Relaxed structures: P213 PtAl(100) on Pmc21 AlGaN2(010) [wurtzite (10-10)]

2 cells of PtAl(100) on 3 of AlGaN2(010), with [010] along [001]; the film is strained by +4.5% and −3.2% in the plane and −0.2% along its normal. The learned potential PET-MAD placed the film on the substrate, for up to three pairs of terminations. DFT then relaxed up to 6 Å on each side of the interface, with the rest of the substrate held and the rest of the film rigid, and the same atoms of each slab alone.

The interface (44 Al, 24 Ga, 48 N and 20 Pt atoms), relaxed in r2SCAN+rVV10:
136
Lattice="0 5.0877 0 -9.4244 0 0 0 0 46.08" pbc="T T F"
N -6.283 1.965 6.855
N -3.141 1.965 6.855
N 0 1.965 6.855
Ga -6.283 0.17 7.069
Ga -3.142 0.17 7.069
Ga 0 0.17 7.069
Al -7.853 2.531 7.618
Al -4.711 2.531 7.618
Al -1.57 2.531 7.618
N -7.853 4.422 7.724
N -4.712 4.422 7.724
N -1.57 4.422 7.724
Al -7.854 0.012 9.543
Al -4.712 0.012 9.543
Al -1.571 0.012 9.543
N -7.854 1.895 9.459
N -4.713 1.895 9.459
N -1.571 1.895 9.459
Ga -6.283 2.53 10.387
Ga -3.142 2.53 10.387
Ga 0 2.53 10.387
N -6.283 4.499 10.369
N -3.142 4.499 10.369
N 0 4.499 10.369
Ga -6.283 0.002 12.227
Ga -3.141 0.002 12.227
Ga 0 0.002 12.227
N -6.283 1.963 12.256
N -3.141 1.963 12.256
N 0 1.963 12.256
Al -7.854 2.544 13.128
Al -4.712 2.544 13.128
Al -1.571 2.544 13.128
N -7.854 4.433 13.165
N -4.712 4.433 13.165
N -1.571 4.433 13.165
Al -7.854 0 14.93
Al -4.712 0 14.93
Al -1.571 0 14.93
N -7.854 1.889 14.893
N -4.712 1.889 14.893
N -1.571 1.889 14.893
Ga -6.283 2.546 15.831
Ga -3.141 2.546 15.831
Ga 0 2.546 15.831
N -6.283 4.507 15.802
N -3.141 4.507 15.802
N 0 4.507 15.802
Ga -6.283 0.002 17.662
Ga -3.141 0.002 17.662
Ga 0 0.002 17.662
N -6.283 1.963 17.691
N -3.141 1.963 17.691
N 0 1.963 17.691
Al -7.854 2.544 18.563
Al -4.712 2.544 18.563
Al -1.571 2.544 18.563
N -7.854 4.433 18.6
N -4.712 4.433 18.6
N -1.571 4.433 18.6
N -7.854 1.889 20.328
N -4.712 1.889 20.328
N -1.571 1.889 20.328
Al -7.854 0 20.365
Al -4.712 0 20.365
Al -1.571 0 20.365
N -6.283 4.507 21.237
N -3.141 4.507 21.237
N 0 4.507 21.237
Ga -6.283 2.546 21.266
Ga -3.141 2.546 21.266
Ga 0 2.546 21.266
Ga -6.275 0.001 23.103
Ga -0.003 0.008 23.081
N -6.279 1.959 23.112
N -3.149 1.963 23.139
N -0.009 1.961 23.106
Ga -3.154 5.087 23.11
Al -7.858 2.552 23.946
Al -4.727 2.545 24.005
Al -1.565 2.553 23.988
N -7.862 4.432 24.01
N -1.563 4.44 24.02
N -4.719 4.436 24.079
N -7.866 1.864 25.678
Al -1.546 0.004 25.793
N -4.759 1.873 25.783
N -1.539 1.886 25.764
Al -7.877 5.082 25.78
Al -4.723 5.067 25.892
Ga -3.152 2.515 26.639
Ga -6.348 2.512 26.707
Ga -9.381 2.565 26.681
N -6.341 4.49 26.696
N -3.087 4.481 26.652
N -0.004 4.486 26.666
Al -2.606 4.405 28.493
Al -6.885 4.572 28.512
Pt -7.897 2.015 28.743
Pt -3.227 1.816 28.985
Pt -0.084 4.732 28.977
Al -0.832 2.141 29.542
Al -5.576 2.055 29.565
Pt -4.713 4.545 29.797
Pt -7.081 0.403 31.041
Al -7.96 3.092 31.006
Pt -2.22 0.301 31.054
Al -3.188 2.99 31.175
Al -9.38 0.397 31.945
Al -4.694 0.465 32.048
Pt -5.61 2.947 32.024
Pt -0.816 2.959 32.016
Pt -7.937 1.977 33.486
Pt -3.205 1.966 33.529
Al -7.069 4.545 33.468
Al -2.329 4.533 33.483
Al -5.56 2.014 34.436
Al -0.848 2.014 34.436
Pt -9.397 4.546 34.42
Pt -4.685 4.546 34.42
Pt -7.042 0.418 35.904
Pt -2.33 0.418 35.904
Al -7.933 2.968 35.898
Al -3.22 2.968 35.898
Pt -5.592 2.977 36.788
Pt -0.879 2.977 36.788
Al -9.403 0.452 36.855
Al -4.691 0.452 36.855
Pt -7.917 2.049 38.34
Pt -3.205 2.049 38.34
Al -7.072 4.595 38.388
Al -2.36 4.595 38.388
Al -5.55 1.967 39.21
Al -0.838 1.967 39.21
Pt -4.735 4.569 39.156
Pt -0.023 4.569 39.156

The strained slab of P213 PtAl(100) alone (20 Al and 20 Pt atoms), relaxed in r2SCAN+rVV10:
40
Lattice="0 5.0877 0 -9.4244 0 0 0 0 24" pbc="T T F"
Pt -7.917 1.99 6.841
Pt -3.205 1.987 6.842
Al -7.088 4.434 6.789
Al -2.375 4.431 6.79
Al -5.556 2.021 7.593
Al -0.843 2.021 7.593
Pt -4.731 4.571 7.625
Pt -0.019 4.572 7.625
Al -7.951 2.987 9.129
Al -3.239 2.986 9.129
Pt -7.053 0.404 9.164
Pt -2.34 0.403 9.164
Pt -5.596 2.955 10.041
Pt -0.884 2.955 10.042
Al -4.714 0.422 10.054
Al -0.002 0.423 10.054
Al -7.074 4.545 11.536
Al -2.362 4.545 11.536
Pt -7.947 2.006 11.551
Pt -3.235 2.005 11.552
Al -5.583 2.018 12.478
Al -0.871 2.018 12.478
Pt -9.42 4.551 12.462
Pt -4.708 4.551 12.462
Pt -7.065 0.423 13.946
Pt -2.353 0.423 13.946
Al -7.956 2.972 13.94
Al -3.243 2.972 13.94
Pt -5.615 2.981 14.83
Pt -0.902 2.981 14.83
Al -4.714 0.456 14.897
Al -0.002 0.456 14.897
Pt -7.94 2.053 16.382
Pt -3.228 2.053 16.382
Al -7.095 4.599 16.43
Al -2.383 4.599 16.43
Pt -4.758 4.573 17.198
Pt -0.046 4.573 17.198
Al -5.573 1.971 17.252
Al -0.861 1.971 17.252
